Relaxed structures: Fm-3m RbI(100) on Pnma BaI2(100)

2 cells of RbI(100) on 1 of BaI2(100), with [011] along [010]; the film is strained by +3.4% and +2.2% in the plane and −0.3% along its normal. The learned potential PET-MAD placed the film on the substrate, for up to three pairs of terminations. DFT then relaxed up to 6 Å on each side of the interface, with the rest of the substrate held and the rest of the film rigid, and the same atoms of each slab alone.

The interface (10 Ba, 30 I and 10 Rb atoms), relaxed in r2SCAN+rVV10:
50
Lattice="5.2851 0 0 0 10.6961 0 0 0 53.76" pbc="T T F"
I 1.314 3.275 7.432
I 1.319 9.797 7.719
Ba 3.964 1.342 8.911
Ba 1.319 6.674 9.263
I 3.966 4.678 10.08
I 3.97 8.885 10.96
I 1.318 1.715 11.529
I 1.321 6.096 12.632
Ba 3.964 4.068 13.597
Ba 1.321 9.416 13.565
I 3.964 0.748 14.53
I 3.964 7.145 15.567
I 1.321 3.551 16.043
I 1.321 9.948 17.08
Ba 3.964 1.28 18.045
Ba 1.321 6.629 18.012
I 3.964 4.6 18.977
I 3.964 8.899 20.014
I 1.321 1.797 20.49
I 1.321 6.096 21.527
Ba 3.964 4.068 22.492
Ba 1.321 9.416 22.46
I 3.964 0.748 23.425
I 3.963 7.072 24.528
I 1.321 3.551 25.076
I 1.321 10.034 25.938
Ba 3.963 1.287 26.841
Ba 1.319 6.702 27.236
I 3.962 4.467 28.215
I 3.962 8.725 28.48
I 1.311 1.301 31.442
I 1.313 6.617 31.553
Rb 3.956 3.985 31.756
Rb 3.954 9.314 31.873
Rb 1.299 1.293 35.27
I 3.942 3.95 35.347
Rb 1.302 6.622 35.296
I 3.942 9.314 35.4
I 1.282 1.273 38.974
Rb 3.925 3.947 38.974
I 1.282 6.621 38.974
Rb 3.925 9.295 38.974
Rb 1.294 1.283 42.629
I 3.919 3.949 42.623
Rb 1.294 6.631 42.629
I 3.919 9.297 42.623
I 1.282 1.277 46.287
Rb 3.926 3.952 46.252
I 1.282 6.625 46.287
Rb 3.926 9.3 46.252

The strained slab of Fm-3m RbI(100) alone (10 I and 10 Rb atoms), relaxed in r2SCAN+rVV10:
20
Lattice="5.2851 0 0 0 10.6961 0 0 0 28" pbc="T T F"
I 1.245 1.302 6.68
Rb 3.89 3.971 6.727
I 1.242 6.65 6.681
Rb 3.894 9.317 6.728
Rb 1.286 1.278 10.349
Rb 1.293 6.632 10.347
I 3.919 3.955 10.358
I 3.932 9.305 10.359
I 1.274 1.269 14.007
Rb 3.916 3.943 14.007
I 1.274 6.617 14.007
Rb 3.916 9.291 14.007
Rb 1.285 1.279 17.662
I 3.91 3.944 17.656
Rb 1.285 6.627 17.662
I 3.91 9.292 17.656
I 1.273 1.273 21.32
Rb 3.917 3.948 21.285
I 1.273 6.621 21.32
Rb 3.917 9.296 21.285

The interface (10 Ba, 30 I and 10 Rb atoms), relaxed in r2SCAN+rVV10:
50
Lattice="5.2851 0 0 0 10.6961 0 0 0 53.76" pbc="T T F"
I 3.967 7.319 7.043
I 1.327 10.52 7.945
Ba 1.323 7.028 9.122
Ba 3.968 1.18 9.553
I 3.965 4.558 9.996
I 3.965 8.873 11.23
I 1.325 1.843 11.838
I 1.321 6.096 12.719
Ba 3.964 4.068 13.684
Ba 1.321 9.416 13.652
I 3.964 0.748 14.617
I 3.964 7.145 15.654
I 1.321 3.551 16.13
I 1.321 9.948 17.167
Ba 3.964 1.28 18.132
Ba 1.321 6.629 18.1
I 3.964 4.6 19.065
I 3.964 8.899 20.102
I 1.321 1.797 20.578
I 1.321 6.096 21.615
Ba 1.321 9.416 22.548
Ba 3.964 4.068 22.58
I 3.964 0.748 23.513
I 3.957 7.159 24.457
I 1.313 3.561 25.012
I 1.296 9.89 26.194
Ba 1.313 6.548 26.816
Ba 3.893 1.655 27.04
I 3.952 5.047 28.315
I 1.236 1.904 29.105
I 3.631 7.709 31.772
Rb 1.031 4.874 32.008
Rb 1.025 10.403 32.142
I 3.715 2.325 32.293
Rb 3.623 7.662 35.62
I 0.982 5.025 35.679
I 0.981 10.313 35.74
Rb 3.626 2.329 35.795
I 3.608 2.33 39.356
Rb 0.965 5.004 39.356
I 3.608 7.678 39.356
Rb 0.965 10.352 39.356
Rb 3.619 2.34 43.011
I 0.959 5.005 43.004
Rb 3.619 7.688 43.011
I 0.959 10.353 43.004
Rb 0.966 5.009 46.634
Rb 0.966 10.357 46.634
I 3.607 2.334 46.669
I 3.607 7.682 46.669
